Relaxed point defects in AgMg2GaS4 (Pmn21)

Each is one defect in a periodic cell, named by the atoms that it adds and removes. Nearby atoms may have rearranged, and its site needn't be the most stable one. Unless it was free, the lattice is the bulk crystal's, which may come from another functional.

S in place of one Ga atom (Ag8Ga7Mg16S33, charge +2, atomic moments summing to 0.7 μB), loosely relaxed in r2SCAN:
64
Lattice="8.083 6.7664 -6.4902 8.083 -6.7664 -6.4902 -8.083 6.7664 -6.4902" pbc="T T T"
S 8.082 5.496 -17.193
Mg 6.061 4.552 -16.242
Mg 10.101 4.55 -16.243
S 4.024 1.331 -13.955
S 12.143 1.341 -13.955
S 4.058 8.036 -13.958
S 6.214 4.508 -13.791
S 9.942 4.505 -13.793
S 1.865 4.606 -13.751
S 1.854 11.262 -13.773
S 8.082 0.974 -13.673
Mg 1.987 2.142 -12.952
Mg 6.075 2.204 -12.975
Mg 10.088 2.204 -12.973
Ga 8.079 5.568 -12.99
Ag 4.121 5.677 -12.959
Mg 2.07 8.972 -12.968
Ga -0.001 12.324 -12.972
S 8.085 -1.273 -10.72
S -0.007 5.508 -10.691
S 8.081 5.476 -10.715
S 5.916 2.237 -10.519
S 10.25 2.237 -10.517
S -2.165 2.254 -10.529
S 2.164 2.255 -10.532
S -2.153 8.985 -10.535
S 2.152 8.985 -10.536
S 4.019 -0.975 -10.429
S 12.146 -0.974 -10.435
S 4.061 5.8 -10.416
Mg 6.032 -2.182 -9.846
Mg 10.137 -2.187 -9.846
Ag 8.083 1.113 -9.795
Ga 4.033 1.2 -9.751
Ag 0.001 1.096 -9.709
Ga 12.131 1.198 -9.749
Mg -2.112 4.542 -9.71
Mg 2.107 4.546 -9.716
Mg 6.065 4.563 -9.734
Mg 10.097 4.562 -9.732
Ag 0 7.838 -9.691
Ga 4.046 7.982 -9.746
S 4.024 1.272 -7.469
S 8.079 0.847 -7.267
S -1.877 4.536 -7.285
S 1.876 4.538 -7.288
S 6.226 4.497 -7.285
S 8.083 -5.795 -7.203
S 6.231 -2.142 -7.245
S -0.001 0.977 -7.17
Mg 6.1 -4.626 -6.457
S 8.078 -1.235 -6.512
Ag 3.936 -1.075 -6.461
Mg -1.993 2.208 -6.492
Mg 1.991 2.21 -6.496
Mg 6.01 2.209 -6.476
Ga 0 5.563 -6.519
Ag -4.065 5.693 -6.51
Ag 4.062 5.7 -6.516
S -2.17 2.258 -4.035
S 2.17 2.254 -4.04
S 4.019 -0.969 -3.924
Ag 0.001 1.092 -3.276
Ga 4.036 1.214 -3.256

Ag in place of one S atom (Ag9Ga8Mg16S31, charge +1), relaxed in r2SCAN:
64
Lattice="8.083 6.7664 -6.4902 8.083 -6.7664 -6.4902 -8.083 6.7664 -6.4902" pbc="T T T"
S 8.122 5.471 -17.192
Mg 6.067 4.509 -16.248
Mg 10.16 4.54 -16.216
S 4.108 1.262 -13.976
S 12.13 1.278 -13.968
S 4.061 8.08 -13.97
S 6.251 4.527 -13.801
S 9.983 4.524 -13.774
S 1.919 4.574 -13.8
S 1.884 11.297 -13.786
S 8.107 0.969 -13.694
Mg 2.055 2.236 -13.251
Mg 6.121 2.214 -12.999
Mg 10.101 2.202 -12.999
Ga 8.115 5.546 -12.978
Ag 4.109 5.699 -13.01
Mg 2.022 8.979 -12.994
Ga 0.021 12.325 -12.996
S 8.106 -1.272 -10.713
S 0.043 5.387 -10.731
S 8.108 5.5 -10.701
S -2.251 2.3 -10.587
S 5.891 2.262 -10.557
S -2.131 8.975 -10.56
S 10.214 2.239 -10.544
S 4.108 5.806 -10.454
S 2.179 8.997 -10.545
S 4.038 -0.954 -10.428
S 12.166 -0.971 -10.421
Ag 1.678 2.017 -10.427
Mg 6.059 -2.167 -9.762
Mg 10.148 -2.182 -9.771
Ga 12.072 1.207 -9.754
Ga 3.997 1.256 -9.787
Ag 0.029 7.792 -9.76
Ga 4.062 7.988 -9.756
Ag 8.046 1.121 -9.736
Mg -2.03 4.593 -9.72
Mg 6.09 4.563 -9.735
Mg 10.135 4.56 -9.747
Mg 2.107 4.735 -9.682
Ag -0.614 0.81 -9.524
S 4.053 1.302 -7.487
S 6.234 -2.225 -7.315
S -1.849 4.526 -7.289
S 1.89 4.514 -7.283
S 6.232 4.534 -7.287
S 8.103 0.98 -7.177
S 8.098 -5.771 -7.12
S 0.024 0.983 -7.141
Mg 6.067 -4.534 -6.545
Ga 8.1 -1.198 -6.528
Ag 4.068 -1.076 -6.5
Mg -1.998 2.225 -6.477
Mg 2.051 2.208 -6.469
Mg 6.093 2.206 -6.52
Ga 0.013 5.572 -6.497
Ag -4.032 5.65 -6.475
Ag 4.061 5.674 -6.482
S 2.188 2.247 -4.02
S -2.153 2.266 -4.034
S 4.055 -0.983 -3.949
Ga 4.074 1.19 -3.281
Ag 0.002 1.108 -3.211

Ag in place of one S atom (Ag9Ga8Mg16S31, charge +3), loosely relaxed in r2SCAN:
64
Lattice="8.083 6.7664 -6.4902 8.083 -6.7664 -6.4902 -8.083 6.7664 -6.4902" pbc="T T T"
S 8.133 5.498 -17.164
Mg 10.105 4.516 -16.165
Mg 6.081 4.586 -16.223
Mg 1.799 2.134 -14.252
S 12.1 1.247 -14
S 4.005 8.182 -13.984
S 4.033 1.249 -13.899
S 1.937 4.514 -13.752
S 6.239 4.466 -13.766
S 1.864 11.309 -13.752
S 8.191 0.884 -13.702
S 9.988 4.526 -13.74
Mg 6.204 2.095 -13.132
Ag 4.237 5.912 -13.091
Mg 10.12 2.214 -12.977
Ga 0.009 5.529 -12.97
Ga 8.105 5.524 -12.959
Mg 1.958 8.996 -12.981
Ga -0.005 12.299 -12.953
Ag 3.734 3.387 -12.126
S 0.023 5.329 -10.705
S 8.065 5.399 -10.691
S 8.062 -1.228 -10.623
S -2.283 2.321 -10.558
S 5.628 2.362 -10.641
S 10.157 2.246 -10.536
S 4.048 5.821 -10.455
S 2.145 8.989 -10.536
S 4.072 -1.046 -10.411
S 12.177 -0.929 -10.41
S -2.111 9.004 -10.445
Mg 10.169 -2.066 -9.765
Ga 12.045 1.251 -9.765
Ag 0.026 7.723 -9.77
Ga 4.07 8.036 -9.79
Mg 6.093 -2.296 -9.72
Ag 8.001 1.151 -9.698
Mg 10.114 4.55 -9.705
Mg -2.043 4.584 -9.673
Ga -3.956 7.936 -9.716
Ag -0.573 0.863 -9.559
Mg 6.031 4.635 -9.62
Ga 4.509 0.867 -9.449
Mg 1.969 5.443 -9.331
S 6.238 -2.263 -7.29
S 4.064 1.26 -7.339
S 8.067 0.939 -7.167
S -1.849 4.544 -7.243
S 1.893 4.463 -7.15
S 6.214 4.457 -7.217
S 7.955 -5.835 -7.138
S 0.011 0.941 -7.145
Mg 6.002 -4.558 -6.49
Mg -1.995 2.217 -6.548
Ag -4.047 5.603 -6.488
Ag 4.087 5.676 -6.462
Ag 4.082 -1.183 -6.408
Mg 1.963 2.153 -6.385
Mg 6.128 2.177 -6.381
Ga 0.012 5.518 -6.398
S -2.149 2.232 -4.108
S 4.039 -0.979 -3.885
S 2.156 2.249 -3.856
Ag -0.191 0.923 -3.194

Ag in place of one S atom (Ag9Ga8Mg16S31, charge -1), loosely relaxed in r2SCAN:
64
Lattice="8.083 6.7664 -6.4902 8.083 -6.7664 -6.4902 -8.083 6.7664 -6.4902" pbc="T T T"
S 8.014 5.353 -17.23
Mg 5.996 4.48 -16.263
Mg 10.084 4.525 -16.247
Ga 4.128 7.939 -16.207
S 4.109 1.339 -13.985
S 12.161 1.324 -13.911
S 1.814 4.577 -13.871
S 4.044 7.979 -13.923
S 8.167 0.945 -13.756
S 6.222 4.543 -13.819
S 9.917 4.53 -13.772
S 1.87 11.279 -13.799
Mg 6.213 2.217 -13.022
Mg 10.106 2.217 -12.974
Ga 8.062 5.599 -12.96
Mg 2.013 8.962 -13
Mg 2.11 2.332 -12.9
Ag 4.01 5.483 -12.88
Ag 3.915 2.765 -10.984
S 8.052 -1.311 -10.773
S 0.056 5.385 -10.738
S 8.179 5.632 -10.678
S 6.318 2.356 -10.637
S -2.169 8.961 -10.635
S 12.124 -0.989 -10.461
S -2.039 2.165 -10.481
S 10.371 2.251 -10.534
S 2.177 8.98 -10.546
S 3.896 -0.916 -10.431
S 4.123 5.85 -10.356
Mg 2.132 4.423 -9.879
Mg 10.097 -2.181 -9.802
Mg -2.002 4.517 -9.756
Mg 6.186 4.591 -9.789
Ag -0.009 7.808 -9.82
Mg 5.934 -2.028 -9.738
Ag 8.261 1.016 -9.706
Mg 10.141 4.561 -9.75
Ga 4.071 8.028 -9.707
Ag 0.13 0.963 -9.633
Ga 2.644 1.005 -9.595
S 3.928 1.35 -7.545
S 1.836 4.466 -7.389
S 6.164 -2.203 -7.278
S -1.917 4.546 -7.31
S 6.209 4.581 -7.331
S 8.057 1.005 -7.165
S 8.183 -5.74 -7.057
S -0.101 1.025 -7.036
Mg 5.982 2.23 -6.634
Ga -0.002 5.545 -6.57
Ag 3.97 5.651 -6.55
Mg 6.128 -4.531 -6.467
Ga 8.049 -1.179 -6.524
Ag 3.973 -0.956 -6.502
Ga 8.088 5.561 -6.505
Ag -4.074 5.736 -6.46
Mg 1.977 2.191 -6.444
Mg -2.085 2.261 -6.419
S 2.189 2.256 -4.015
S -2.176 2.371 -3.973
S 4.075 -1.01 -3.938
Ga 4.067 1.182 -3.277
Ag -0.023 1.223 -3.132

Ag in place of one S atom (Ag9Ga8Mg16S31, charge -3), loosely relaxed in r2SCAN:
64
Lattice="8.083 6.7664 -6.4902 8.083 -6.7664 -6.4902 -8.083 6.7664 -6.4902" pbc="T T T"
S 8.084 5.514 -17.206
Mg 10.11 4.516 -16.25
Mg 6.056 4.524 -16.247
S 1.966 4.633 -13.991
S 3.923 1.418 -13.923
S 12.248 1.41 -13.924
S 3.982 8.032 -13.907
S 8.084 0.956 -13.763
S 6.21 4.522 -13.787
S 9.953 4.519 -13.791
S 1.888 11.295 -13.78
Mg 6.08 2.167 -13.051
Mg 10.092 2.164 -13.057
Ga 8.083 5.546 -13.011
Mg 1.804 2.471 -12.884
Ga -0.045 5.612 -12.871
Ag 4.017 5.624 -12.908
Mg 1.975 8.979 -12.928
Ag 0.004 3.846 -11.107
S 8.081 -1.258 -10.691
S 8.086 5.46 -10.724
S 5.994 2.239 -10.604
S 10.184 2.243 -10.61
S 3.998 -0.991 -10.457
S -2.112 8.941 -10.468
S 2.111 8.929 -10.468
S 12.159 -0.988 -10.441
S -2.329 2.337 -10.446
S 2.331 2.333 -10.441
S 4.012 5.77 -10.332
Ag 0.009 6.607 -10.194
Mg 6.004 -2.245 -9.893
Mg 10.15 -2.238 -9.86
Ag 0.001 1.254 -9.843
Ag 8.092 1.14 -9.741
Ga 4.145 1.196 -9.729
Ga 12.026 1.202 -9.726
Mg 6.045 4.522 -9.746
Mg 10.128 4.525 -9.747
Ga -4.038 7.982 -9.707
Ga 4.042 7.975 -9.708
Mg -1.904 4.68 -9.523
Mg 1.914 4.673 -9.511
S 6.075 -2.149 -7.536
S 4.102 1.267 -7.417
S 8.082 1.16 -7.26
S 6.196 4.531 -7.289
S 8.085 -5.814 -7.23
S 0.003 0.957 -7.231
S -1.921 4.527 -7.097
S 1.931 4.525 -7.088
Mg -2.027 2.151 -6.551
Mg 2.031 2.151 -6.542
Ga 0.005 5.602 -6.469
Ga 8.084 5.574 -6.528
Ag -4.097 5.821 -6.509
Ag 4.102 5.82 -6.494
Mg 6.284 -4.29 -6.398
Ag 4.055 -1.136 -6.416
Mg 6.108 2.217 -6.436
S -2.171 2.171 -4.111
S 2.173 2.183 -4.101
S 4.077 -0.991 -3.842
Ag 0.002 1.077 -3.255

Ag in place of one S atom (Ag9Ga8Mg16S31, charge +2, atomic moments summing to 0.6 μB), loosely relaxed in r2SCAN:
64
Lattice="8.083 6.7664 -6.4902 8.083 -6.7664 -6.4902 -8.083 6.7664 -6.4902" pbc="T T T"
S 8.175 5.456 -17.19
Mg 6.089 4.558 -16.193
Ga 4.048 8.007 -16.212
Mg 10.136 4.431 -16.131
Mg 1.959 2.331 -14.223
S 12.167 1.323 -13.95
S 4.09 1.283 -13.95
S 1.91 4.683 -13.854
S 4.063 8.086 -13.94
S 6.24 4.545 -13.755
S 1.88 11.271 -13.799
S 8.096 0.998 -13.689
S 9.972 4.527 -13.709
Mg 6.109 2.239 -12.967
Mg 10.111 2.198 -12.965
Ag 4.107 5.716 -12.975
Mg 2.019 8.955 -12.978
Ga 8.102 5.569 -12.941
Ag 1.937 0.829 -11.397
S 8.066 -1.205 -10.683
S -0.002 5.384 -10.747
S 8.08 5.477 -10.658
S -2.101 9.025 -10.554
S 5.827 2.227 -10.531
S 10.246 2.23 -10.523
S -2.181 2.307 -10.511
S 2.2 8.936 -10.527
S 4.03 -1.08 -10.357
S 12.238 -0.919 -10.44
S 4.089 5.807 -10.424
Mg 10.171 -1.973 -9.817
Mg 10.137 4.549 -9.763
Mg 6.108 -2.227 -9.718
Ga 3.984 1.145 -9.735
Ag 8.044 1.187 -9.707
Mg 6.047 4.526 -9.717
Mg -2.047 4.602 -9.683
Ag 0.02 7.754 -9.75
Ga -3.911 7.945 -9.747
Ga 4.12 7.993 -9.737
Ag -0.358 0.887 -9.567
Mg 1.993 5.2 -9.491
S 3.967 1.336 -7.454
S 6.225 -2.229 -7.288
S 6.183 4.549 -7.272
S 8.067 1.021 -7.162
S 1.829 4.54 -7.198
S -1.927 4.582 -7.242
S 0.018 0.998 -7.11
S 8.185 -5.774 -6.948
Mg 6.093 -4.516 -6.454
Ga 8.079 -1.161 -6.54
Ag 4.068 -1.048 -6.506
Mg 6.047 2.215 -6.522
Mg -2.001 2.252 -6.484
Ga 8.09 5.476 -6.525
Ga -0.064 5.615 -6.456
Ag 4.011 5.729 -6.486
Mg 1.983 2.229 -6.385
Ag -4.147 5.73 -6.392
S 4.051 -0.962 -3.955
S -2.092 2.239 -4.025
S 2.204 2.313 -3.862
Ag -0.008 1.044 -3.156

Ag in place of one S atom (Ag9Ga8Mg16S31, charge -2, atomic moments summing to 0.6 μB), loosely relaxed in r2SCAN:
64
Lattice="8.083 6.7664 -6.4902 8.083 -6.7664 -6.4902 -8.083 6.7664 -6.4902" pbc="T T T"
S 8.084 5.531 -17.183
Mg 6.081 4.493 -16.237
Mg 10.085 4.487 -16.238
S 2.034 4.589 -14.11
S 3.955 1.366 -13.925
S 12.211 1.363 -13.926
S 4.015 8.055 -13.944
S 8.084 0.972 -13.754
S 6.207 4.514 -13.776
S 9.958 4.512 -13.777
S 1.842 11.228 -13.777
Mg 6.079 2.175 -13.021
Mg 10.09 2.175 -13.021
Mg 1.883 2.458 -12.962
Ga 8.083 5.544 -13.008
Ag 4.009 5.657 -12.933
Mg 1.971 8.9 -12.926
Ag 0.003 4.079 -11.002
S 8.082 -1.213 -10.679
S 8.084 5.491 -10.718
S 5.977 2.217 -10.57
S 10.196 2.218 -10.57
S 3.92 -0.957 -10.479
S 12.244 -0.949 -10.473
S -2.225 2.44 -10.505
S 2.222 2.438 -10.5
S -2.09 8.896 -10.458
S 2.088 8.888 -10.46
S 4.055 5.78 -10.361
Mg 5.963 -2.201 -10.004
Mg 10.199 -2.196 -9.993
Ag 0.006 6.733 -9.894
Ga 4.053 1.237 -9.763
Ga 12.115 1.242 -9.761
Ag -0.002 1.288 -9.845
Mg 6.069 4.513 -9.745
Mg 10.099 4.516 -9.744
Ga -4.048 7.983 -9.716
Ga 4.048 7.98 -9.716
Ag 8.085 1.158 -9.587
Mg -1.99 4.777 -9.475
Mg 1.995 4.769 -9.469
S 6.032 -2.184 -7.632
S 4.07 1.288 -7.452
S 6.241 4.462 -7.287
S 8.084 -5.789 -7.164
S 0.001 0.953 -7.243
S 8.081 0.917 -7.097
S -1.924 4.533 -7.065
S 1.927 4.532 -7.06
Ga 8.067 -1.447 -6.604
Mg 6.201 -4.308 -6.476
Mg -2.01 2.147 -6.535
Mg 2.013 2.146 -6.531
Ga 8.083 5.566 -6.495
Ag -4.165 5.758 -6.531
Ag 4.167 5.757 -6.526
Ag 4.07 -1.106 -6.442
Mg 6.111 2.135 -6.433
Ga 0.002 5.619 -6.448
S -2.171 2.186 -4.106
S 2.17 2.192 -4.101
S 4.029 -0.983 -3.871
Ag 0 1.109 -3.204

Ag in place of one Mg atom (Ag9Ga8Mg15S32, charge -1), relaxed in r2SCAN:
64
Lattice="8.083 6.7664 -6.4902 8.083 -6.7664 -6.4902 -8.083 6.7664 -6.4902" pbc="T T T"
S 8.069 5.458 -17.213
Mg 10.117 4.57 -16.259
Mg 6.042 4.553 -16.234
S 4.081 1.258 -13.984
S 12.12 1.316 -13.954
S 4.047 8.092 -13.967
S 6.209 4.529 -13.784
S 9.946 4.524 -13.805
S 1.894 4.622 -13.805
S 1.855 11.281 -13.779
S 8.087 0.989 -13.652
Mg 6.047 2.199 -13.002
Mg 10.087 2.22 -12.989
Ga 8.08 5.556 -12.994
Ag 4.043 5.704 -12.97
Mg 2.002 8.977 -12.991
Ag 1.977 2.221 -12.93
S 8.085 -1.292 -10.714
S 8.088 5.443 -10.717
S 0.004 5.49 -10.717
S -2.168 2.237 -10.543
S 5.898 2.235 -10.544
S 10.253 2.242 -10.541
S -2.167 9.011 -10.542
S 2.173 9.009 -10.539
S 4.049 -0.98 -10.413
S 12.121 -0.98 -10.422
S 2.151 2.237 -10.405
S 4.046 5.798 -10.41
Ga 12.127 1.201 -9.757
Mg -2.023 4.558 -9.755
Mg 6.051 -2.201 -9.735
Mg 10.113 -2.227 -9.725
Ag -0.007 1.065 -9.716
Ag 8.069 1.097 -9.729
Ga 4.019 1.209 -9.721
Mg 6.043 4.545 -9.748
Mg 2.034 4.553 -9.748
Mg 10.128 4.557 -9.728
Ag -0.006 7.864 -9.72
Ga -4.033 7.957 -9.729
Ga 4.046 7.977 -9.743
S 4.057 1.253 -7.433
S 6.238 -2.247 -7.293
S -1.856 4.524 -7.302
S 1.878 4.541 -7.288
S 6.187 4.499 -7.305
S 8.019 -5.835 -7.23
S -0.002 0.975 -7.15
S 8.073 1.011 -7.173
Mg 6.108 -4.571 -6.508
Ga 8.118 -1.185 -6.522
Ag 4.055 -1.14 -6.487
Mg -2.001 2.218 -6.501
Mg 2.023 2.211 -6.519
Mg 6.069 2.206 -6.487
Ga 0.005 5.57 -6.503
Ga 8.053 5.578 -6.526
Ag -4.052 5.683 -6.492
Ag 4.05 5.691 -6.491
S 2.185 2.235 -4.072
S -2.175 2.254 -4.057
S 4.046 -0.998 -3.938
Ag 0.004 1.079 -3.27

Ag in place of one Ga atom (Ag9Ga7Mg16S32, charge -2), relaxed in r2SCAN:
64
Lattice="8.083 6.7664 -6.4902 8.083 -6.7664 -6.4902 -8.083 6.7664 -6.4902" pbc="T T T"
S 8.083 5.456 -17.207
Mg 6.032 4.565 -16.239
Mg 10.135 4.566 -16.238
S 4.076 1.226 -13.961
S 12.086 1.221 -13.962
S 4.034 8.081 -13.958
S 2.085 4.42 -13.874
S 6.225 4.528 -13.795
S 9.942 4.53 -13.793
S 1.884 11.344 -13.792
S 8.082 0.988 -13.615
Mg 2.05 2.24 -13.018
Mg 6.065 2.214 -13.005
Mg 10.1 2.214 -13.006
Ga 8.083 5.552 -12.999
Ag 4.04 5.672 -12.97
Mg 1.961 9 -13.012
S 8.082 -1.293 -10.694
S 8.083 5.465 -10.714
S 5.883 2.264 -10.569
S 10.283 2.263 -10.568
S -2.168 2.242 -10.539
S 2.165 2.242 -10.54
S -0.001 5.507 -10.478
S -2.191 9.032 -10.544
S 2.19 9.033 -10.544
S 4.034 -0.959 -10.432
S 12.131 -0.961 -10.431
S 4.037 5.776 -10.408
Ag -0.001 1.091 -9.754
Ga 4.035 7.957 -9.75
Mg 6.03 -2.234 -9.728
Mg 10.134 -2.234 -9.726
Ag 8.081 1.134 -9.722
Ga 4.03 1.216 -9.748
Ga 12.134 1.214 -9.746
Mg -1.993 4.568 -9.711
Mg 1.992 4.569 -9.712
Mg 6.039 4.56 -9.742
Mg 10.126 4.559 -9.742
Ag 0.001 7.884 -9.707
S 4.047 1.321 -7.47
S 5.98 -2.353 -7.386
S 6.2 4.577 -7.302
S -0.001 0.966 -7.183
S 8.082 1.182 -7.236
S -1.872 4.497 -7.247
S 1.87 4.497 -7.248
S 8.081 -5.765 -7.145
Mg 6.028 -4.531 -6.527
Ag 8.068 -1.257 -6.51
Ag 4.042 -1.077 -6.474
Mg -2.012 2.184 -6.502
Mg 2.01 2.186 -6.501
Mg 6.121 2.235 -6.521
Ag -4.022 5.645 -6.472
Ga -0.001 5.555 -6.478
Ag 4.022 5.641 -6.471
Ga 8.084 5.586 -6.516
S -2.168 2.203 -4.072
S 2.167 2.204 -4.071
S 4.045 -0.99 -3.916
Ga 4.045 1.191 -3.259
Ag -0.001 1.09 -3.206

Ag in place of one Ga atom (Ag9Ga7Mg16S32, charge -1, atomic moments summing to 0.8 μB), loosely relaxed in r2SCAN:
64
Lattice="8.083 6.7664 -6.4902 8.083 -6.7664 -6.4902 -8.083 6.7664 -6.4902" pbc="T T T"
S 8.084 5.469 -17.209
Mg 6.043 4.562 -16.247
Mg 10.125 4.563 -16.245
S 12.088 1.24 -13.968
S 4.053 1.269 -13.965
S 4.034 8.062 -13.954
S 1.984 4.457 -13.873
S 6.214 4.528 -13.79
S 9.955 4.527 -13.789
S 1.886 11.352 -13.793
S 8.081 0.981 -13.63
Mg 2.021 2.222 -12.993
Mg 6.07 2.203 -12.999
Mg 10.093 2.202 -12.999
Ag 4.022 5.643 -12.998
Ga 8.085 5.562 -12.991
Mg 1.99 9.024 -13.002
S 8.076 -1.277 -10.696
S 8.082 5.469 -10.712
S 5.883 2.263 -10.564
S 10.28 2.261 -10.564
S -2.171 2.244 -10.53
S 2.169 2.253 -10.53
S -0.005 5.495 -10.466
S -2.18 9.023 -10.548
S 2.183 9.026 -10.541
S 4.031 -0.964 -10.424
S 12.134 -0.968 -10.42
S 4.034 5.776 -10.426
Mg 6.031 -2.235 -9.77
Mg 10.124 -2.225 -9.778
Ag 0 1.096 -9.751
Ga 4.034 7.957 -9.757
Ag 8.08 1.141 -9.742
Ga 4.034 1.212 -9.744
Ga 12.13 1.211 -9.745
Mg -2.011 4.558 -9.686
Mg 2.009 4.568 -9.684
Mg 6.04 4.561 -9.741
Mg 10.125 4.559 -9.744
Ag 0.001 7.884 -9.716
S 4.057 1.299 -7.46
S 6.065 -2.369 -7.389
S 8.12 1.177 -7.251
S 6.2 4.566 -7.299
S 8.077 -5.768 -7.154
S 0 0.969 -7.182
S -1.882 4.507 -7.234
S 1.879 4.503 -7.233
Mg 6.029 -4.575 -6.504
Ag 8.056 -1.214 -6.471
Ag 4.069 -1.12 -6.503
Mg -2.012 2.187 -6.499
Mg 2.012 2.185 -6.497
Mg 6.127 2.229 -6.52
Ga 0 5.556 -6.482
Ga 8.081 5.582 -6.515
Ag -4.033 5.672 -6.475
Ag 4.034 5.657 -6.47
S -2.169 2.204 -4.067
S 2.168 2.208 -4.062
S 4.05 -0.99 -3.932
Ga 4.049 1.192 -3.267
Ag -0.002 1.087 -3.213

Mg in place of one S atom (Ag8Ga8Mg17S31, charge +2), loosely relaxed in r2SCAN:
64
Lattice="8.083 6.7664 -6.4902 8.083 -6.7664 -6.4902 -8.083 6.7664 -6.4902" pbc="T T T"
S 8.011 5.561 -17.156
Mg 10.083 4.584 -16.3
Mg 6.012 4.549 -16.236
S 3.991 1.277 -14.003
S 12.078 1.461 -14.043
S 3.97 7.891 -14.032
S 9.902 4.591 -13.864
S 6.177 4.512 -13.83
S 1.777 11.288 -13.831
S 8.04 0.911 -13.702
S 1.837 4.359 -13.73
Ga 8.019 5.797 -13.272
Mg 9.989 2.271 -13.058
Mg 2.016 8.971 -13.057
Mg 6.046 2.184 -13.007
Mg 1.936 2.06 -12.877
Ag 3.991 5.538 -12.937
S 8.034 5.56 -10.913
S -2.393 9.071 -10.752
S 8.014 -1.303 -10.701
S -0.059 5.431 -10.709
S 10.231 2.237 -10.608
S 2.118 9.034 -10.615
S 11.998 -1.116 -10.529
S 5.812 2.278 -10.545
S 4.022 -0.948 -10.431
S -2.095 2.059 -10.425
S 1.939 2.093 -10.382
S 3.948 5.763 -10.384
Ag 8.015 1.134 -9.855
Mg 5.982 -2.257 -9.763
Ga 12.065 1.154 -9.817
Mg -2.085 4.464 -9.767
Mg 6.034 4.624 -9.83
Mg 10 4.576 -9.822
Ga 3.985 7.975 -9.844
Mg 9.954 -2.289 -9.662
Ga 3.947 1.225 -9.748
Mg 1.967 4.47 -9.717
Ag 0.093 7.769 -9.742
Ag -0.173 0.834 -8.78
S 3.961 1.374 -7.406
S 6.166 -2.265 -7.293
S 8.204 0.838 -7.291
S 6.133 4.428 -7.298
S -1.892 4.472 -7.318
S 8.004 -5.83 -7.211
S 1.826 4.308 -7.216
Mg 1.555 1.787 -6.777
Mg 6.247 1.994 -6.685
Mg -2.116 2.139 -6.661
Ag 4.227 5.994 -6.59
Ga 8.073 -1.304 -6.504
Ag 3.993 -1.097 -6.521
Ga -0.029 5.501 -6.48
Ga 8.012 5.55 -6.465
Ag -4.087 5.642 -6.517
Mg 6.062 -4.558 -6.432
Mg 3.823 3.447 -5.685
S 2.119 2.208 -4.269
S -2.226 2.218 -4.199
S 3.993 -1.044 -3.958
Ga 3.944 1.108 -3.287
Ag -0.19 1.016 -3.227

Mg in place of one S atom (Ag8Ga8Mg17S31, charge +4), relaxed in r2SCAN:
64
Lattice="8.083 6.7664 -6.4902 8.083 -6.7664 -6.4902 -8.083 6.7664 -6.4902" pbc="T T T"
S 8.12 5.487 -17.137
Mg 10.101 4.508 -16.157
Mg 6.067 4.597 -16.185
Mg 1.73 2.139 -14.3
S 12.103 1.163 -14.068
S 3.996 8.329 -14.027
S 8.299 0.813 -13.758
S 4.01 1.393 -13.802
S 6.144 4.407 -13.674
S 1.99 4.51 -13.733
S 9.945 4.515 -13.73
S 1.872 11.356 -13.728
Mg 6.326 1.962 -13.164
Ag 4.198 6.065 -13.244
Mg 10.17 2.201 -12.999
Mg 1.929 9.038 -12.989
Ga 0.017 5.528 -12.946
Ga 8.073 5.505 -12.907
Ga -0.018 12.297 -12.929
Mg 3.968 3.588 -12.31
S 5.584 2.369 -10.695
S 0.068 5.286 -10.695
S 8.052 5.378 -10.654
S 8.051 -1.23 -10.617
S -2.287 2.342 -10.593
S 10.144 2.261 -10.563
S 2.146 8.97 -10.55
S 4.022 5.708 -10.54
S 4.074 -1.061 -10.4
S 12.181 -0.907 -10.384
S -2.112 9.012 -10.386
Ga 4.072 7.998 -9.861
Mg 10.171 -2.058 -9.788
Ga 12.04 1.291 -9.799
Ag 0.023 7.701 -9.834
Mg 6.089 -2.321 -9.712
Ag 8.025 1.137 -9.687
Mg -2.027 4.594 -9.681
Mg 10.121 4.55 -9.681
Ga -3.976 7.976 -9.678
Ag -0.606 0.87 -9.574
Mg 6.031 4.61 -9.574
Ga 4.511 0.85 -9.44
Mg 1.97 5.533 -9.243
S 6.243 -2.258 -7.28
S 4.085 1.236 -7.328
S 8.065 0.932 -7.162
S 6.21 4.432 -7.182
S -1.859 4.59 -7.242
S 7.931 -5.84 -7.116
S -0.03 0.898 -7.15
S 1.9 4.394 -7.133
Mg -1.982 2.26 -6.569
Mg 5.972 -4.567 -6.522
Ag -4.043 5.674 -6.471
Ag 4.058 -1.2 -6.364
Mg 1.953 2.076 -6.397
Ga 0.035 5.471 -6.388
Ag 4.071 5.628 -6.434
Mg 6.129 2.159 -6.332
S -2.144 2.204 -4.131
S 4.041 -0.944 -3.824
S 2.138 2.251 -3.846
Ag -0.226 0.89 -3.165
